Relaxed structures from a DFT study of Cd on Au's site at the intrinsic stacking fault on (111) in Au (Fm-3m)

They can include metastable forms, forms that only their symmetry keeps from distorting, and reference structures, such as a clean host or a free molecule. Many lattices were held, and may come from another functional. Learned potentials proposed many of the starting structures, and made any amorphous part.

A periodic cell with the fault and a point defect at one site (131 Au and 1 Cd atoms), relaxed in r2SCAN:
132
Lattice="8.7537 -5.054 0 0 10.108 0 0 0 26.2549" pbc="T T T"
Au 5.836 -3.369 2.359
Au 1.459 -0.843 2.359
Au 4.377 -0.842 2.358
Au 7.295 -0.842 2.359
Au 0 1.685 2.359
Au 2.918 1.685 2.359
Au 5.836 1.685 2.359
Au 1.459 4.211 2.358
Au 4.377 4.212 2.359
Au 7.295 4.212 2.358
Au 0 6.739 2.359
Au 2.918 6.739 2.359
Au 7.295 -4.211 4.741
Au 2.917 -1.685 4.741
Au 5.833 -1.683 4.739
Au 1.459 0.842 4.74
Au 4.377 0.843 4.741
Au 7.295 0.842 4.742
Au -0.001 3.369 4.741
Au 2.918 3.369 4.741
Au 5.838 3.371 4.739
Au 1.459 5.894 4.739
Au 4.377 5.896 4.742
Au 0 8.423 4.741
Au 4.374 -2.526 7.124
Au 7.29 -2.524 7.119
Au 0.001 0 7.122
Au 2.917 0 7.122
Au 5.834 0.002 7.124
Au 1.459 2.526 7.122
Au 4.381 2.53 7.119
Au 7.297 2.528 7.124
Au -0.001 5.051 7.124
Au 2.918 5.051 7.124
Au 5.838 5.056 7.124
Au 1.459 7.576 7.119
Au 5.832 -3.366 9.506
Au 8.751 -3.368 9.507
Au 4.374 -0.84 9.509
Au 7.29 -0.841 9.506
Au 2.92 1.686 9.507
Au 5.84 1.688 9.506
Au 1.459 4.208 9.509
Au 4.382 4.213 9.506
Au 7.298 4.214 9.509
Au 0.001 6.733 9.506
Au 2.917 6.733 9.506
Au 1.459 9.263 9.507
Au 7.29 -4.209 11.903
Au 5.834 -1.684 11.903
Au 8.749 -1.682 11.903
Cd 1.459 0.842 11.912
Au 4.381 0.845 11.903
Au 7.295 0.842 11.902
Au 2.922 3.372 11.903
Au 5.838 3.37 11.903
Au 1.459 5.894 11.903
Au 4.377 5.896 11.902
Au 0 8.418 11.903
Au 2.918 8.418 11.903
Au 5.831 -3.366 14.312
Au 8.748 -3.366 14.313
Au 4.373 -0.84 14.311
Au 7.29 -0.84 14.312
Au 2.923 1.688 14.313
Au 5.84 1.688 14.312
Au 1.459 4.207 14.311
Au 4.382 4.214 14.312
Au 7.299 4.214 14.311
Au 0 6.733 14.312
Au 2.917 6.733 14.312
Au 1.459 9.259 14.313
Au 2.92 -1.686 16.708
Au 5.836 -1.685 16.705
Au 1.459 0.842 16.706
Au 4.379 0.842 16.708
Au 7.295 0.842 16.706
Au 0 3.371 16.708
Au 2.918 3.371 16.708
Au 5.835 3.369 16.705
Au 8.752 3.368 16.708
Au 1.459 5.897 16.705
Au 4.377 5.896 16.706
Au 7.293 5.896 16.708
Au 4.378 -2.527 19.089
Au 7.295 -2.527 19.087
Au 0 0 19.088
Au 2.918 0 19.088
Au 5.837 -0.001 19.089
Au 1.459 2.527 19.088
Au 4.377 2.527 19.087
Au 7.294 2.527 19.089
Au 0 5.055 19.089
Au 2.918 5.055 19.089
Au 5.835 5.053 19.089
Au 1.459 7.581 19.087
Au 5.836 -3.37 21.469
Au 1.459 -0.842 21.469
Au 4.377 -0.842 21.469
Au 7.295 -0.843 21.469
Au 0 1.685 21.469
Au 2.918 1.685 21.469
Au 5.835 1.684 21.469
Au 1.459 4.212 21.469
Au 4.376 4.211 21.469
Au 7.295 4.212 21.469
Au 0 6.739 21.469
Au 2.918 6.739 21.469
Au 1.459 0.842 23.85
Au 7.295 -4.212 23.85
Au 2.918 -1.685 23.85
Au 5.836 -1.685 23.85
Au 4.377 0.842 23.85
Au 7.295 0.842 23.85
Au 0 3.37 23.85
Au 2.918 3.37 23.85
Au 5.836 3.369 23.85
Au 1.459 5.896 23.85
Au 4.377 5.896 23.85
Au 0 8.423 23.85
Au 4.377 -2.527 26.232
Au 7.295 -2.527 26.232
Au 0.001 0 26.232
Au 2.917 0 26.232
Au 5.836 0 26.232
Au 1.459 2.526 26.232
Au 4.377 2.527 26.232
Au 7.295 2.527 26.232
Au 0 5.054 26.232
Au 2.918 5.054 26.232
Au 5.836 5.054 26.232
Au 1.459 7.581 26.232

A periodic cell with the fault and a point defect at one site (131 Au and 1 Cd atoms), relaxed in r2SCAN:
132
Lattice="8.7537 -5.054 0 0 10.108 0 0 0 26.2549" pbc="T T T"
Au 5.836 -3.369 2.358
Au 1.459 -0.843 2.357
Au 4.377 -0.843 2.357
Au 7.291 -0.84 2.355
Au -0.001 1.685 2.357
Au 2.918 1.685 2.355
Au 5.836 1.685 2.357
Au 1.458 4.212 2.357
Au 4.378 4.212 2.357
Au 7.298 4.214 2.355
Au 0 6.739 2.358
Au 2.918 6.735 2.355
Au 7.297 -4.209 4.742
Au 5.833 -1.684 4.742
Au 8.748 -1.681 4.734
Au 1.46 0.843 4.738
Au 4.376 0.843 4.738
Au 7.293 0.845 4.742
Au 2.918 3.368 4.738
Au 5.842 3.373 4.734
Au 1.458 5.893 4.742
Au 4.378 5.893 4.742
Au 0.003 8.424 4.742
Au 2.918 8.416 4.734
Au 7.291 -2.523 7.124
Au 0.004 0.002 7.125
Au 2.918 -0.003 7.121
Au 5.832 0.002 7.125
Au 8.748 0.001 7.124
Au 1.456 2.528 7.121
Au 4.379 2.528 7.121
Au 7.298 2.531 7.124
Au 2.918 5.049 7.125
Au 5.841 5.055 7.124
Au 1.461 7.576 7.124
Au 4.375 7.576 7.124
Au 5.836 -3.369 9.509
Au 8.75 -3.369 9.51
Au 4.378 -0.845 9.51
Au 7.295 -0.842 9.51
Cd 2.918 1.685 9.521
Au 5.839 1.685 9.51
Au 1.457 4.214 9.51
Au 4.379 4.214 9.51
Au 7.295 4.212 9.51
Au 0 6.739 9.509
Au 2.918 6.739 9.51
Au 1.457 9.263 9.51
Au 2.918 -1.679 11.907
Au 5.841 -1.687 11.905
Au 1.452 0.838 11.912
Au 4.384 0.838 11.912
Au 7.299 0.839 11.905
Au 0.005 3.367 11.907
Au 2.918 3.377 11.912
Au 5.831 3.367 11.907
Au 8.748 3.367 11.905
Au 1.46 5.902 11.905
Au 4.376 5.902 11.905
Au 7.29 5.893 11.905
Au 5.836 -3.369 14.313
Au 8.751 -3.367 14.317
Au 4.377 -0.846 14.317
Au 7.293 -0.841 14.311
Au 2.918 1.685 14.313
Au 5.838 1.686 14.317
Au 1.456 4.213 14.317
Au 4.38 4.213 14.317
Au 7.297 4.213 14.311
Au 0 6.739 14.313
Au 2.918 6.736 14.311
Au 1.459 9.262 14.317
Au 7.294 -4.212 16.706
Au 5.836 -1.685 16.706
Au 8.753 -1.684 16.706
Au 1.459 0.842 16.705
Au 4.377 0.842 16.705
Au 7.296 0.842 16.706
Au 2.918 3.369 16.705
Au 5.837 3.37 16.706
Au 1.459 5.897 16.706
Au 4.377 5.897 16.706
Au -0.001 8.423 16.706
Au 2.918 8.422 16.706
Au 4.377 -2.527 19.087
Au 7.295 -2.527 19.087
Au 0 0 19.086
Au 2.918 0 19.086
Au 5.836 0 19.086
Au 1.459 2.527 19.086
Au 4.377 2.527 19.086
Au 7.295 2.527 19.087
Au 0 5.054 19.087
Au 2.918 5.054 19.086
Au 5.835 5.054 19.087
Au 1.459 7.581 19.087
Au 5.836 -3.369 21.467
Au 1.459 -0.842 21.468
Au 4.377 -0.842 21.468
Au 7.295 -0.842 21.468
Au 0 1.684 21.468
Au 2.918 1.685 21.466
Au 5.836 1.684 21.468
Au 1.459 4.212 21.468
Au 4.377 4.212 21.468
Au 7.295 4.212 21.468
Au 0 6.739 21.467
Au 2.918 6.739 21.468
Au 7.295 -4.211 23.849
Au 2.918 -1.685 23.848
Au 5.836 -1.685 23.849
Au 1.459 0.843 23.849
Au 4.376 0.843 23.849
Au 7.295 0.843 23.849
Au 0 3.369 23.848
Au 2.918 3.369 23.849
Au 5.836 3.369 23.848
Au 1.459 5.896 23.849
Au 4.377 5.896 23.849
Au 0 8.423 23.849
Au 4.377 -2.527 26.231
Au 7.295 -2.527 26.231
Au 0.001 0 26.229
Au 2.918 0 26.231
Au 5.835 0 26.229
Au 1.459 2.527 26.231
Au 4.377 2.527 26.231
Au 7.295 2.527 26.231
Au 0 5.054 26.231
Au 2.918 5.053 26.229
Au 5.836 5.054 26.231
Au 1.459 7.581 26.231

A periodic cell with the fault and a point defect at one site (131 Au and 1 Cd atoms), relaxed in r2SCAN:
132
Lattice="8.7537 -5.054 0 0 10.108 0 0 0 26.2549" pbc="T T T"
Au 5.831 -3.366 2.351
Au 1.458 -0.842 2.354
Au 4.375 -0.84 2.358
Au 7.294 -0.845 2.358
Au 0 1.684 2.354
Au 2.923 1.687 2.351
Au 5.838 1.685 2.358
Au 1.46 4.209 2.358
Au 4.378 4.214 2.358
Au 7.295 4.212 2.354
Au 0 6.733 2.351
Au 2.916 6.739 2.358
Au 7.292 -4.21 4.737
Au 2.916 -1.683 4.741
Au 5.832 -1.684 4.741
Au 1.462 0.844 4.737
Au 4.38 0.845 4.741
Au 7.296 0.838 4.741
Au 0 3.367 4.741
Au 2.922 3.37 4.741
Au 5.838 3.371 4.741
Au 1.458 5.892 4.741
Au 4.374 5.899 4.741
Au 0 8.42 4.737
Au 4.377 -2.527 7.128
Au 7.293 -2.524 7.128
Cd 0 0 7.129
Au 2.921 0 7.128
Au 5.836 0 7.128
Au 1.46 2.53 7.128
Au 4.377 2.527 7.128
Au 7.293 2.524 7.128
Au 0 5.054 7.128
Au 2.918 5.054 7.128
Au 5.833 5.054 7.128
Au 1.46 7.578 7.128
Au 5.838 -3.371 9.513
Au 1.462 -0.844 9.518
Au 4.38 -0.845 9.513
Au 7.296 -0.838 9.513
Au 0 1.689 9.518
Au 2.916 1.683 9.513
Au 5.832 1.684 9.513
Au 1.458 4.216 9.513
Au 4.374 4.209 9.513
Au 7.291 4.21 9.518
Au 0 6.741 9.513
Au 2.922 6.738 9.513
Au 7.296 -4.212 11.909
Au 2.923 -1.688 11.913
Au 5.838 -1.685 11.906
Au 1.458 0.842 11.909
Au 4.375 0.84 11.906
Au 7.294 0.845 11.906
Au 0 3.375 11.913
Au 2.915 3.369 11.906
Au 5.831 3.366 11.913
Au 1.46 5.899 11.906
Au 4.378 5.894 11.906
Au 0 8.424 11.909
Au 5.836 -3.369 14.312
Au 1.46 -0.843 14.313
Au 4.378 -0.842 14.313
Au 7.294 -0.842 14.313
Au 0 1.686 14.313
Au 2.918 1.685 14.312
Au 5.836 1.683 14.313
Au 1.46 4.212 14.313
Au 4.376 4.212 14.313
Au 7.294 4.211 14.313
Au 0 6.738 14.312
Au 2.918 6.737 14.313
Au 7.295 -4.212 16.704
Au 2.918 -1.685 16.704
Au 5.836 -1.685 16.704
Au 1.459 0.842 16.704
Au 4.377 0.842 16.704
Au 7.295 0.843 16.704
Au 0 3.369 16.704
Au 2.918 3.369 16.704
Au 5.836 3.369 16.704
Au 1.459 5.897 16.704
Au 4.377 5.896 16.704
Au 0 8.423 16.704
Au 4.377 -2.527 19.085
Au 7.295 -2.527 19.085
Au 0 0 19.084
Au 2.918 0 19.085
Au 5.836 0 19.085
Au 1.459 2.527 19.085
Au 4.377 2.527 19.085
Au 7.294 2.527 19.085
Au 0 5.054 19.085
Au 2.918 5.054 19.085
Au 5.836 5.054 19.085
Au 1.459 7.581 19.085
Au 5.836 -3.369 21.466
Au 1.459 -0.842 21.466
Au 4.377 -0.842 21.466
Au 7.295 -0.842 21.466
Au 0 1.684 21.466
Au 2.918 1.685 21.466
Au 5.836 1.685 21.466
Au 1.459 4.212 21.466
Au 4.377 4.212 21.466
Au 7.295 4.212 21.466
Au 0 6.739 21.466
Au 2.918 6.738 21.466
Au 7.294 -4.211 23.848
Au 2.917 -1.684 23.846
Au 5.836 -1.685 23.848
Au 1.459 0.843 23.848
Au 4.377 0.842 23.848
Au 7.295 0.842 23.848
Au 0 3.369 23.846
Au 2.918 3.369 23.848
Au 5.836 3.37 23.846
Au 1.459 5.896 23.848
Au 4.377 5.896 23.848
Au 0 8.423 23.848
Au 4.374 -2.526 26.227
Au 7.294 -2.527 26.229
Au 0 0 26.227
Au 2.918 0 26.229
Au 5.836 0 26.229
Au 1.46 2.527 26.229
Au 4.379 2.528 26.227
Au 7.295 2.526 26.229
Au 0 5.051 26.227
Au 2.918 5.054 26.229
Au 5.835 5.054 26.229
Au 1.459 7.58 26.229

A periodic cell with the fault and a point defect at one site (131 Au and 1 Cd atoms), relaxed in r2SCAN:
132
Lattice="8.7537 -5.054 0 0 10.108 0 0 0 26.2549" pbc="T T T"
Au 5.836 -3.369 2.361
Au 8.751 -3.369 2.361
Au 4.378 -0.845 2.361
Au 7.295 -0.842 2.361
Cd 2.918 1.685 2.362
Au 5.839 1.685 2.361
Au 1.457 4.214 2.361
Au 4.378 4.214 2.361
Au 7.295 4.212 2.361
Au 0 6.739 2.361
Au 2.918 6.739 2.361
Au 1.457 9.263 2.361
Au 2.918 -1.682 4.748
Au 5.84 -1.686 4.748
Au 7.297 0.839 4.748
Au 0.002 3.368 4.748
Au 5.834 3.368 4.748
Au 8.75 3.368 4.748
Au 1.46 5.9 4.748
Au 4.376 5.9 4.748
Au 7.292 5.893 4.748
Au 1.456 0.841 4.752
Au 4.38 0.841 4.752
Au 2.918 3.373 4.752
Au 4.378 -2.525 7.131
Au 7.296 -2.529 7.131
Au 2.918 0.001 7.134
Au 5.841 -0.003 7.137
Au 1.459 2.527 7.134
Au 4.376 2.527 7.134
Au 7.293 2.525 7.131
Au 0.002 5.054 7.131
Au 2.918 5.059 7.137
Au 5.834 5.054 7.131
Au 8.749 5.051 7.137
Au 1.458 7.583 7.131
Au 5.836 -3.369 9.513
Au 1.458 -0.843 9.514
Au 4.377 -0.843 9.514
Au 7.297 -0.844 9.515
Au -0.001 1.684 9.514
Au 2.918 1.685 9.515
Au 5.836 1.684 9.514
Au 1.459 4.212 9.514
Au 4.377 4.212 9.514
Au 7.292 4.21 9.515
Au 0 6.739 9.513
Au 2.918 6.741 9.515
Au 7.295 -4.212 11.905
Au 2.918 -1.684 11.906
Au 5.836 -1.684 11.905
Au 1.459 0.842 11.905
Au 4.377 0.842 11.905
Au 7.295 0.842 11.905
Au 0.001 3.369 11.906
Au 2.918 3.37 11.905
Au 5.835 3.369 11.906
Au 1.459 5.896 11.905
Au 4.377 5.896 11.905
Au 0 8.423 11.905
Au 5.836 -3.369 14.309
Au 1.458 -0.842 14.31
Au 4.377 -0.842 14.31
Au 7.295 -0.843 14.31
Au 0 1.684 14.31
Au 2.918 1.685 14.308
Au 5.836 1.684 14.31
Au 1.459 4.212 14.31
Au 4.377 4.212 14.31
Au 7.294 4.211 14.31
Au 0 6.739 14.309
Au 2.918 6.739 14.31
Au 7.295 -4.212 16.701
Au 2.918 -1.685 16.701
Au 5.836 -1.685 16.701
Au 1.459 0.843 16.701
Au 4.376 0.843 16.701
Au 7.295 0.842 16.701
Au 0 3.369 16.701
Au 2.918 3.369 16.701
Au 5.836 3.369 16.701
Au 1.459 5.896 16.701
Au 4.377 5.896 16.701
Au 0 8.423 16.701
Au 4.377 -2.527 19.083
Au 7.295 -2.527 19.083
Au 0.001 0 19.081
Au 2.918 0 19.083
Au 5.835 0 19.081
Au 1.459 2.527 19.083
Au 4.377 2.527 19.083
Au 7.295 2.527 19.083
Au 0 5.054 19.083
Au 2.918 5.053 19.081
Au 5.836 5.054 19.083
Au 1.459 7.581 19.083
Au 5.836 -3.369 21.464
Au 1.459 -0.843 21.463
Au 4.377 -0.843 21.463
Au 7.292 -0.841 21.462
Au -0.001 1.685 21.463
Au 2.918 1.685 21.462
Au 5.836 1.685 21.463
Au 1.458 4.212 21.463
Au 4.378 4.212 21.463
Au 7.297 4.213 21.462
Au 0 6.739 21.464
Au 2.918 6.736 21.462
Au 7.296 -4.21 23.846
Au 5.834 -1.684 23.846
Au 8.749 -1.682 23.84
Au 1.459 0.843 23.843
Au 4.376 0.843 23.843
Au 7.293 0.844 23.846
Au 2.918 3.369 23.843
Au 5.841 3.372 23.84
Au 1.458 5.894 23.846
Au 4.378 5.894 23.846
Au 0.002 8.424 23.846
Au 2.918 8.418 23.84
Au 7.292 -2.524 26.23
Au 0.002 0.001 26.23
Au 2.918 -0.003 26.225
Au 5.834 0.001 26.23
Au 8.75 0.001 26.23
Au 1.456 2.529 26.225
Au 4.38 2.529 26.225
Au 7.298 2.53 26.23
Au 2.918 5.051 26.23
Au 5.84 5.055 26.23
Au 1.46 7.577 26.23
Au 4.376 7.577 26.23

A periodic cell with the fault and a point defect at one site (131 Au and 1 Cd atoms), relaxed in r2SCAN:
132
Lattice="8.7537 -5.054 0 0 10.108 0 0 0 26.2549" pbc="T T T"
Au 5.837 -3.37 2.364
Au 1.461 -0.843 2.367
Au 4.379 -0.844 2.364
Au 7.295 -0.84 2.364
Au 0 1.687 2.367
Au 2.917 1.684 2.364
Au 5.834 1.684 2.364
Au 1.458 4.214 2.364
Au 4.375 4.21 2.364
Au 7.293 4.211 2.367
Au 0 6.74 2.364
Au 2.92 6.738 2.364
Au 5.837 -1.685 4.748
Au 4.376 0.841 4.748
Au 7.294 0.843 4.748
Au 2.917 3.369 4.748
Au 1.459 5.897 4.748
Au 4.378 5.895 4.748
Au 7.295 -4.212 4.75
Au 2.921 -1.686 4.752
Au 1.459 0.842 4.75
Au 0 3.372 4.752
Au 5.833 3.368 4.752
Au 0 8.423 4.75
Au 4.378 -2.528 7.132
Au 7.295 -2.527 7.131
Au 0 0 7.132
Au 2.918 0 7.131
Au 5.836 0 7.131
Au 1.459 2.527 7.131
Au 4.376 2.526 7.132
Au 7.294 2.527 7.131
Au 0 5.055 7.132
Au 2.918 5.054 7.131
Au 5.836 5.054 7.131
Au 1.459 7.581 7.131
Au 5.836 -3.369 9.513
Au 1.459 -0.842 9.512
Au 4.377 -0.842 9.512
Au 7.295 -0.842 9.512
Au 0 1.685 9.512
Au 2.918 1.685 9.513
Au 5.836 1.685 9.512
Au 1.459 4.212 9.512
Au 4.377 4.212 9.512
Au 7.295 4.212 9.512
Au 0 6.739 9.513
Au 2.918 6.739 9.512
Au 7.295 -4.212 11.904
Au 2.918 -1.685 11.904
Au 5.836 -1.685 11.904
Au 1.459 0.842 11.904
Au 4.377 0.842 11.904
Au 7.295 0.842 11.904
Au 0 3.369 11.904
Au 2.918 3.369 11.904
Au 5.836 3.369 11.904
Au 1.459 5.896 11.904
Au 4.377 5.896 11.904
Au 0 8.424 11.904
Au 5.836 -3.369 14.308
Au 1.459 -0.842 14.308
Au 4.377 -0.842 14.308
Au 7.295 -0.842 14.308
Au 0 1.684 14.308
Au 2.918 1.685 14.308
Au 5.836 1.685 14.308
Au 1.459 4.212 14.308
Au 4.377 4.212 14.308
Au 7.295 4.212 14.308
Au 0 6.739 14.308
Au 2.918 6.739 14.308
Au 7.295 -4.212 16.699
Au 2.918 -1.685 16.699
Au 5.836 -1.685 16.699
Au 1.459 0.842 16.699
Au 4.377 0.842 16.699
Au 7.295 0.842 16.699
Au 0 3.369 16.699
Au 2.918 3.369 16.699
Au 5.836 3.369 16.699
Au 1.459 5.896 16.699
Au 4.377 5.896 16.699
Au 0 8.423 16.699
Au 4.376 -2.526 19.079
Au 7.294 -2.527 19.08
Au 0 0 19.08
Au 2.918 0 19.08
Au 5.836 0 19.08
Au 1.459 2.527 19.08
Au 4.378 2.528 19.079
Au 7.295 2.527 19.08
Au 0 5.052 19.079
Au 2.918 5.054 19.08
Au 5.836 5.054 19.08
Au 1.459 7.581 19.08
Au 5.833 -3.368 21.46
Au 1.459 -0.842 21.461
Au 4.376 -0.841 21.463
Au 7.294 -0.843 21.463
Au 0 1.684 21.461
Au 2.921 1.686 21.46
Au 5.837 1.685 21.463
Au 1.459 4.211 21.463
Au 4.378 4.213 21.463
Au 7.295 4.212 21.461
Au 0 6.735 21.46
Au 2.917 6.739 21.463
Au 7.293 -4.211 23.844
Au 2.917 -1.684 23.847
Au 5.834 -1.684 23.847
Au 1.461 0.843 23.844
Au 4.379 0.844 23.847
Au 7.295 0.84 23.847
Au 0 3.368 23.847
Au 2.92 3.37 23.847
Au 5.837 3.37 23.847
Au 1.458 5.894 23.847
Au 4.375 5.898 23.847
Au 0 8.421 23.844
Au 4.377 -2.527 26.233
Au 7.294 -2.525 26.233
Cd 0 0 26.233
Au 2.92 0 26.233
Au 5.836 0 26.233
Au 1.46 2.529 26.233
Au 4.377 2.527 26.233
Au 7.294 2.525 26.233
Au 0 5.054 26.233
Au 2.918 5.054 26.233
Au 5.834 5.054 26.233
Au 1.46 7.579 26.233
